Relaxed structures from a DFT study of interstitial Cu at the As core of the 30° Shockley partial in GaAs (F-43m)

They can include metastable forms and reference structures, such as a clean host or a free molecule. Learned potentials proposed many of the starting structures, and made any amorphous part.

The defect in the dipole's cell (As288CuGa288, charge +1), relaxed in r2SCAN:
577
Lattice="21.4436 -19.6645 0.9696 20.3312 19.6645 -0.8532 0 0 16.0337" pbc="T T T"
As 12.496 9.411 -0.36
Ga 28.723 10.217 -0.287
As 17.201 6.135 -0.184
As 24.154 6.12 -0.152
Ga 19.524 6.943 -0.151
Ga 26.46 6.932 -0.206
As 19.491 9.395 -0.163
As 26.426 9.384 -0.21
Ga 14.833 10.218 -0.233
Ga 21.808 10.205 -0.158
As 14.856 12.677 -0.205
Ga 24.112 13.471 -0.151
As 21.918 2.85 -0.072
Ga 17.275 3.687 -0.118
Ga 24.223 3.668 -0.098
As 21.804 12.66 -0.122
Ga 17.188 13.488 -0.132
As 24.131 15.928 -0.076
Ga 15.244 0.413 0.042
Ga 22.032 0.399 0.044
As 17.25 15.943 -0.046
Ga 19.58 16.777 -0.019
As 12.999 -0.461 0.091
Ga 26.862 -2.858 0.236
Ga 12.995 -2.926 0.281
As 31.643 -3.585 0.394
Ga 10.728 -6.314 0.467
Ga 31.623 -6.065 0.494
As 10.756 -3.896 0.467
As 8.39 -7.011 0.595
Ga 6.095 -2.923 0.715
As 6.132 -0.441 0.832
Ga 33.999 -2.807 0.861
Ga 3.89 0.441 0.96
As 41.222 -0.424 1.1
Ga 38.931 0.412 1.16
As 4.195 2.886 1.194
Ga 6.535 3.709 1.217
As 34.162 -0.366 1.279
As 6.621 6.158 1.359
Ga 34.488 3.746 1.505
As 34.525 6.188 1.535
Ga 8.965 6.943 1.536
Ga 11.329 10.258 1.616
As 9.615 -0.703 1.672
As 11.452 2.829 1.651
As 32.19 2.993 1.674
As 13.689 6.131 1.723
Ga 29.909 6.992 1.671
As 29.891 9.432 1.694
Ga 13.827 3.682 1.822
Ga 27.682 3.675 1.85
As 27.623 6.132 1.79
Ga 16.027 6.948 1.807
As 16.002 9.403 1.786
As 22.961 9.386 1.843
Ga 18.33 10.213 1.839
Ga 25.271 10.194 1.804
As 25.257 12.647 1.836
As 18.44 2.857 1.91
As 25.385 2.854 1.91
Ga 20.754 3.671 1.92
As 20.683 6.122 1.862
Ga 22.997 6.933 1.853
As 18.34 12.669 1.875
Ga 20.659 13.485 1.893
As 23.222 -0.421 2.047
As 30.043 -0.41 1.954
Ga 25.523 0.401 2.008
As 20.707 15.942 1.977
Ga 23.02 16.773 1.959
As 16.286 -0.418 2.109
Ga 11.838 0.325 2.051
Ga 18.586 0.408 2.067
As 18.728 -16.789 2.209
Ga 21.036 -15.956 2.176
As 21.045 -3.686 2.188
Ga 16.416 -2.872 2.213
Ga 23.357 -2.871 2.19
As 21.102 -13.501 2.25
Ga 16.496 -12.67 2.311
Ga 23.418 -12.68 2.258
As 16.501 -10.22 2.334
As 23.446 -10.225 2.288
Ga 18.809 -9.406 2.289
Ga 25.769 -9.41 2.331
As 18.789 -6.953 2.272
As 25.766 -6.955 2.305
Ga 14.158 -6.164 2.349
Ga 21.101 -6.138 2.255
As 14.121 -3.707 2.301
As 28.052 -3.678 2.284
Ga 30.373 -2.821 2.32
Ga 28.091 -6.133 2.377
Ga 9.546 -3.093 2.428
Ga 32.17 0.653 2.376
As 30.446 -10.25 2.482
Ga 11.876 -9.446 2.465
As 11.862 -7 2.493
As 32.793 -6.933 2.535
Cu 9.493 1.531 2.458
Ga 7.228 -6.22 2.616
As 7.231 -3.768 2.677
Ga 35.136 -6.148 2.757
As 35.19 -3.692 2.843
Ga 7.314 0.409 2.785
Ga 37.545 -2.89 2.937
As 2.832 -0.425 2.976
Ga 0.544 0.421 3.035
As 37.789 -0.437 3.146
Ga 35.506 0.366 3.243
As 7.702 2.9 3.267
As 35.615 2.855 3.459
As 10.158 6.117 3.589
Ga 33.378 6.986 3.559
Ga 10.243 3.668 3.659
Ga 31.084 3.844 3.689
As 31.05 6.259 3.679
Ga 12.508 6.944 3.706
As 12.497 9.413 3.65
Ga 28.737 10.216 3.719
As 28.842 2.859 3.841
As 17.195 6.128 3.828
Ga 26.467 6.943 3.8
As 19.492 9.394 3.845
As 26.432 9.396 3.798
Ga 14.832 10.225 3.778
As 14.848 12.685 3.807
As 14.949 2.847 3.871
As 21.922 2.853 3.934
Ga 17.277 3.676 3.899
Ga 24.225 3.669 3.908
As 24.162 6.123 3.854
Ga 19.52 6.94 3.859
Ga 21.809 10.207 3.851
As 21.814 12.664 3.885
Ga 17.18 13.489 3.882
Ga 24.126 13.479 3.859
As 24.168 15.94 3.934
Ga 22.067 0.402 4.041
Ga 28.915 0.378 3.979
As 17.233 15.944 3.974
Ga 19.559 16.775 3.996
As 19.772 -0.418 4.062
As 26.629 -0.423 4.056
Ga 15.078 0.401 4.089
As 22.181 -16.782 4.174
Ga 17.575 -15.964 4.23
Ga 24.504 -15.945 4.185
As 17.58 -3.691 4.215
As 24.531 -3.692 4.218
Ga 19.883 -2.87 4.183
As 12.751 -0.445 4.205
As 17.637 -13.505 4.298
As 24.576 -13.493 4.268
Ga 19.945 -12.682 4.263
Ga 26.902 -12.678 4.329
As 19.963 -10.226 4.291
Ga 15.348 -9.415 4.349
Ga 22.278 -9.409 4.288
As 15.328 -6.965 4.338
As 22.264 -6.955 4.269
Ga 17.632 -6.144 4.277
Ga 24.584 -6.144 4.293
Ga 12.954 -2.897 4.299
Ga 26.849 -2.866 4.252
As 13.049 -10.242 4.436
As 26.947 -10.22 4.35
As 29.297 -6.931 4.408
As 31.66 -3.583 4.399
Ga 29.28 -9.402 4.46
Ga 10.673 -6.157 4.489
Ga 31.629 -6.065 4.5
As 10.648 -3.669 4.514
As 8.383 -6.998 4.606
Ga 6.153 -2.923 4.735
Ga 34.04 -2.845 4.854
As 6.379 -0.453 4.868
Ga 32.256 0.648 4.86
Ga 4.058 0.418 4.956
As 41.151 -0.424 5.129
Ga 38.862 0.415 5.202
As 4.236 2.876 5.208
As 34.38 -0.432 5.274
Ga 6.566 3.706 5.356
As 6.64 6.158 5.371
Ga 34.51 3.751 5.484
As 34.534 6.191 5.543
As 32.228 2.973 5.637
Ga 8.981 6.944 5.574
Ga 11.33 10.262 5.628
As 11.406 2.795 5.737
As 13.684 6.122 5.74
Ga 29.904 7.001 5.709
As 29.89 9.438 5.714
Ga 13.746 3.664 5.833
Ga 27.673 3.68 5.828
As 27.618 6.136 5.798
Ga 16.02 6.942 5.817
As 16.001 9.398 5.792
Ga 18.329 10.209 5.846
Ga 25.271 10.192 5.814
As 30.244 -0.352 5.948
As 18.449 2.857 5.921
As 25.378 2.854 5.919
Ga 20.76 3.671 5.929
As 20.686 6.123 5.869
Ga 22.999 6.933 5.858
As 22.962 9.385 5.851
As 25.256 12.643 5.851
As 18.342 12.664 5.88
Ga 20.662 13.485 5.898
Ga 18.605 0.407 6.041
Ga 25.486 0.4 6.046
As 20.712 15.941 5.976
Ga 23.024 16.777 5.957
As 16.314 -0.425 6.063
As 23.196 -0.424 6.074
As 18.713 -16.787 6.221
Ga 21.026 -15.953 6.188
As 21.041 -3.687 6.203
Ga 16.417 -2.877 6.209
Ga 23.353 -2.873 6.202
As 21.097 -13.499 6.261
Ga 16.502 -12.667 6.317
Ga 23.413 -12.672 6.273
As 16.503 -10.218 6.346
As 23.447 -10.218 6.296
Ga 18.81 -9.405 6.301
Ga 25.771 -9.402 6.343
As 18.787 -6.953 6.286
As 25.774 -6.946 6.313
Ga 14.164 -6.168 6.345
Ga 21.099 -6.139 6.267
As 14.125 -3.714 6.286
As 28.076 -3.659 6.287
Ga 30.402 -2.784 6.318
Ga 11.623 0.38 6.268
Ga 11.877 -9.451 6.441
As 11.867 -7.008 6.438
Ga 28.103 -6.119 6.383
As 30.45 -10.25 6.491
As 32.79 -6.93 6.546
Ga 7.226 -6.223 6.636
Ga 9.518 -3.013 6.631
As 7.223 -3.78 6.723
Ga 35.131 -6.145 6.778
As 35.175 -3.688 6.879
As 2.855 -0.419 6.928
Ga 37.525 -2.877 6.958
Ga 0.567 0.423 6.997
Ga 7.352 0.438 6.973
As 37.705 -0.418 7.202
As 9.515 -0.617 7.256
Ga 35.409 0.443 7.334
As 7.77 2.851 7.318
As 35.598 2.901 7.48
Ga 10.158 3.62 7.648
As 10.158 6.093 7.61
Ga 33.371 6.99 7.566
Ga 31.086 3.725 7.674
As 31.07 6.178 7.677
Ga 12.495 6.945 7.714
As 12.496 9.414 7.658
Ga 28.723 10.218 7.731
As 28.814 2.883 7.839
As 17.201 6.135 7.836
Ga 26.46 6.933 7.811
As 26.427 9.385 7.808
Ga 14.833 10.22 7.785
As 14.856 12.678 7.812
Ga 29.002 0.439 7.912
As 14.96 2.854 7.862
As 21.919 2.85 7.946
Ga 17.274 3.686 7.903
Ga 24.224 3.669 7.919
As 24.154 6.12 7.865
Ga 19.524 6.943 7.867
As 19.491 9.395 7.854
Ga 21.808 10.206 7.86
As 21.805 12.661 7.895
Ga 17.188 13.489 7.886
Ga 24.114 13.474 7.868
As 24.134 15.929 7.944
As 26.702 -0.411 8.032
As 17.249 15.943 7.971
Ga 19.578 16.777 8
As 12.974 -0.457 8.149
As 19.731 -0.417 8.08
Ga 15.222 0.414 8.067
Ga 22.033 0.399 8.061
As 22.184 -16.782 8.174
Ga 17.575 -15.958 8.246
Ga 24.507 -15.948 8.19
As 17.565 -3.688 8.227
As 24.542 -3.684 8.224
Ga 19.87 -2.868 8.193
As 17.636 -13.501 8.309
As 24.581 -13.494 8.27
Ga 19.944 -12.68 8.275
Ga 26.91 -12.681 8.343
As 19.966 -10.225 8.3
Ga 22.281 -9.406 8.298
As 22.271 -6.953 8.277
Ga 17.62 -6.142 8.288
Ga 24.59 -6.137 8.3
Ga 12.989 -2.92 8.302
Ga 26.862 -2.858 8.252
As 13.029 -10.224 8.445
As 26.948 -10.222 8.358
Ga 15.337 -9.415 8.359
As 15.314 -6.962 8.35
As 29.293 -6.932 8.417
As 31.643 -3.584 8.411
Ga 29.281 -9.402 8.469
Ga 10.729 -6.311 8.486
Ga 31.623 -6.064 8.512
As 10.759 -3.899 8.493
As 8.393 -7.011 8.614
Ga 6.095 -2.905 8.742
Ga 33.999 -2.806 8.878
As 6.134 -0.429 8.888
Ga 3.896 0.446 8.989
As 41.217 -0.424 9.12
Ga 38.928 0.412 9.178
As 4.214 2.888 9.223
As 34.162 -0.366 9.295
Ga 6.57 3.697 9.3
As 6.633 6.152 9.387
Ga 34.487 3.746 9.522
As 34.525 6.188 9.552
Ga 8.977 6.941 9.575
Ga 11.328 10.261 9.635
As 11.434 2.813 9.703
As 32.189 2.993 9.691
As 13.694 6.136 9.74
Ga 29.909 6.991 9.688
As 29.892 9.431 9.71
As 9.584 -0.621 9.782
Ga 13.751 3.682 9.82
As 27.623 6.132 9.807
Ga 16.024 6.951 9.824
As 16.004 9.405 9.803
Ga 25.272 10.198 9.821
As 18.44 2.858 9.929
As 25.385 2.854 9.927
Ga 20.754 3.672 9.938
Ga 27.682 3.675 9.866
As 20.684 6.123 9.879
Ga 22.997 6.935 9.87
As 22.963 9.388 9.86
Ga 18.33 10.215 9.856
As 18.34 12.67 9.892
As 25.263 12.65 9.852
Ga 20.66 13.487 9.91
As 30.043 -0.409 9.971
Ga 25.524 0.401 10.025
As 20.707 15.942 9.995
Ga 23.021 16.774 9.976
As 16.286 -0.416 10.124
As 23.224 -0.421 10.063
Ga 11.769 0.397 10.08
Ga 18.585 0.409 10.083
As 18.725 -16.789 10.226
Ga 21.033 -15.955 10.194
As 21.045 -3.686 10.205
Ga 16.413 -2.87 10.23
Ga 23.358 -2.871 10.207
As 21.101 -13.5 10.268
Ga 16.495 -12.67 10.328
Ga 23.418 -12.679 10.28
As 23.445 -10.224 10.305
Ga 18.809 -9.406 10.306
As 18.789 -6.954 10.289
As 25.765 -6.953 10.322
Ga 21.101 -6.138 10.272
As 14.12 -3.706 10.319
As 28.052 -3.677 10.3
Ga 30.373 -2.821 10.337
As 16.501 -10.221 10.35
Ga 25.768 -9.408 10.35
Ga 14.157 -6.162 10.366
Ga 28.091 -6.131 10.394
Ga 9.555 -3.013 10.421
Ga 32.17 0.653 10.393
As 30.448 -10.251 10.5
Ga 11.877 -9.447 10.482
As 11.864 -7.003 10.509
As 32.793 -6.931 10.552
Ga 7.233 -6.206 10.632
As 7.251 -3.759 10.688
Ga 35.136 -6.147 10.774
Ga 7.494 0.415 10.767
As 35.19 -3.691 10.86
Ga 37.544 -2.889 10.955
As 2.828 -0.425 10.995
Ga 0.542 0.422 11.054
As 37.787 -0.437 11.164
Ga 35.504 0.366 11.261
As 7.796 2.829 11.279
As 35.613 2.855 11.476
Ga 10.167 3.599 11.619
As 10.164 6.08 11.608
Ga 33.378 6.986 11.577
Ga 31.084 3.845 11.706
As 31.05 6.259 11.696
Ga 12.495 6.94 11.715
As 12.496 9.411 11.666
Ga 28.737 10.217 11.735
As 17.195 6.128 11.843
Ga 26.467 6.944 11.816
As 26.433 9.396 11.814
Ga 14.83 10.224 11.794
As 14.847 12.685 11.823
As 14.935 2.857 11.864
As 28.843 2.859 11.858
Ga 17.263 3.676 11.912
Ga 24.225 3.669 11.925
As 24.162 6.123 11.871
Ga 19.518 6.94 11.876
As 19.492 9.394 11.861
Ga 21.81 10.209 11.868
As 21.817 12.666 11.901
Ga 17.18 13.489 11.899
Ga 24.129 13.483 11.873
As 24.179 15.944 11.947
Ga 28.915 0.379 11.996
As 21.922 2.853 11.951
As 17.232 15.944 11.991
Ga 19.559 16.775 12.012
As 19.775 -0.418 12.075
As 26.629 -0.422 12.073
Ga 15.072 0.412 12.096
Ga 22.069 0.403 12.057
As 22.178 -16.781 12.19
Ga 17.572 -15.963 12.247
Ga 24.503 -15.947 12.201
As 17.58 -3.691 12.23
As 24.531 -3.69 12.235
Ga 19.883 -2.87 12.199
As 12.749 -0.438 12.194
As 17.636 -13.505 12.315
As 24.578 -13.494 12.285
Ga 19.943 -12.681 12.28
Ga 26.907 -12.677 12.348
As 19.962 -10.226 12.307
Ga 22.277 -9.407 12.305
As 22.264 -6.954 12.286
Ga 17.632 -6.144 12.294
Ga 24.584 -6.142 12.31
Ga 12.946 -2.89 12.311
Ga 26.85 -2.865 12.269
As 26.947 -10.218 12.367
Ga 15.348 -9.415 12.366
As 15.329 -6.966 12.354
As 29.297 -6.929 12.424
As 31.66 -3.583 12.416
As 13.049 -10.242 12.454
Ga 29.28 -9.398 12.475
Ga 10.673 -6.153 12.499
Ga 31.629 -6.063 12.517
As 10.643 -3.672 12.506
As 8.385 -6.997 12.619
Ga 6.164 -2.905 12.737
As 6.41 -0.438 12.834
Ga 34.04 -2.845 12.871
Ga 32.256 0.648 12.877
Ga 4.082 0.419 12.954
As 41.148 -0.425 13.146
Ga 38.86 0.415 13.22
As 4.241 2.875 13.217
As 34.379 -0.432 13.292
Ga 6.584 3.684 13.267
As 6.641 6.144 13.38
Ga 34.509 3.751 13.501
As 34.533 6.192 13.56
Ga 8.978 6.944 13.563
Ga 11.328 10.261 13.641
As 11.391 2.795 13.719
As 32.228 2.973 13.655
As 13.683 6.121 13.749
Ga 29.904 7.001 13.726
As 29.889 9.439 13.731
Ga 13.729 3.663 13.828
Ga 27.673 3.68 13.845
As 27.618 6.136 13.815
Ga 16.018 6.942 13.83
As 16 9.398 13.808
Ga 25.271 10.192 13.83
As 18.445 2.857 13.932
As 25.378 2.854 13.936
Ga 20.757 3.672 13.944
As 20.686 6.123 13.885
Ga 22.998 6.933 13.875
As 22.962 9.385 13.867
Ga 18.329 10.209 13.862
As 25.256 12.644 13.866
As 18.343 12.665 13.896
Ga 20.662 13.485 13.913
As 30.244 -0.352 13.965
As 20.714 15.941 13.991
Ga 23.028 16.777 13.966
As 16.319 -0.422 14.065
As 23.196 -0.423 14.091
Ga 18.609 0.408 14.053
Ga 25.486 0.401 14.064
As 18.71 -16.787 14.237
Ga 21.022 -15.953 14.201
As 21.041 -3.687 14.219
Ga 16.417 -2.875 14.223
Ga 23.353 -2.873 14.22
Ga 11.643 0.394 14.248
As 21.095 -13.498 14.276
Ga 16.501 -12.667 14.334
Ga 23.412 -12.671 14.285
As 23.446 -10.217 14.312
Ga 18.809 -9.405 14.318
As 18.787 -6.953 14.303
As 25.773 -6.943 14.329
Ga 21.098 -6.139 14.285
As 14.124 -3.713 14.296
As 28.076 -3.658 14.305
Ga 30.402 -2.784 14.335
As 16.502 -10.218 14.363
Ga 25.77 -9.399 14.356
Ga 14.163 -6.168 14.359
Ga 28.102 -6.117 14.4
As 30.449 -10.25 14.504
Ga 11.876 -9.449 14.458
As 11.866 -7.005 14.451
As 32.79 -6.931 14.563
Ga 7.227 -6.223 14.648
Ga 9.523 -3.025 14.62
As 7.225 -3.779 14.727
Ga 35.131 -6.145 14.794
As 35.175 -3.688 14.896
As 2.864 -0.419 14.927
Ga 37.525 -2.878 14.975
Ga 0.573 0.421 15.008
Ga 7.365 0.437 14.951
As 9.539 -0.619 15.207
As 37.705 -0.419 15.22
As 7.756 2.858 15.296
Ga 35.409 0.443 15.351
As 35.599 2.901 15.498
Ga 10.137 3.634 15.613
As 10.153 6.102 15.611
Ga 33.371 6.991 15.584
Ga 31.086 3.725 15.692
As 31.07 6.179 15.694
Ga 12.493 6.941 15.72
Ga 29.001 0.439 15.929
As 14.957 2.85 15.862
As 28.815 2.883 15.856
As 26.701 -0.411 16.05
As 19.729 -0.416 16.096
As 22.181 -16.783 16.185
Ga 24.501 -15.949 16.188
As 17.564 -3.687 16.241
As 24.542 -3.684 16.242
Ga 19.87 -2.868 16.209
Ga 17.576 -15.958 16.264
As 17.636 -13.501 16.326
As 24.578 -13.496 16.281
Ga 19.944 -12.681 16.291
Ga 26.907 -12.681 16.339
As 19.966 -10.225 16.317
Ga 22.281 -9.406 16.314
As 22.271 -6.952 16.294
Ga 17.62 -6.141 16.305
Ga 24.59 -6.137 16.317
As 26.946 -10.222 16.37
Ga 15.337 -9.414 16.376
As 15.313 -6.961 16.366
As 29.293 -6.932 16.433
As 13.028 -10.223 16.462
Ga 29.279 -9.403 16.48
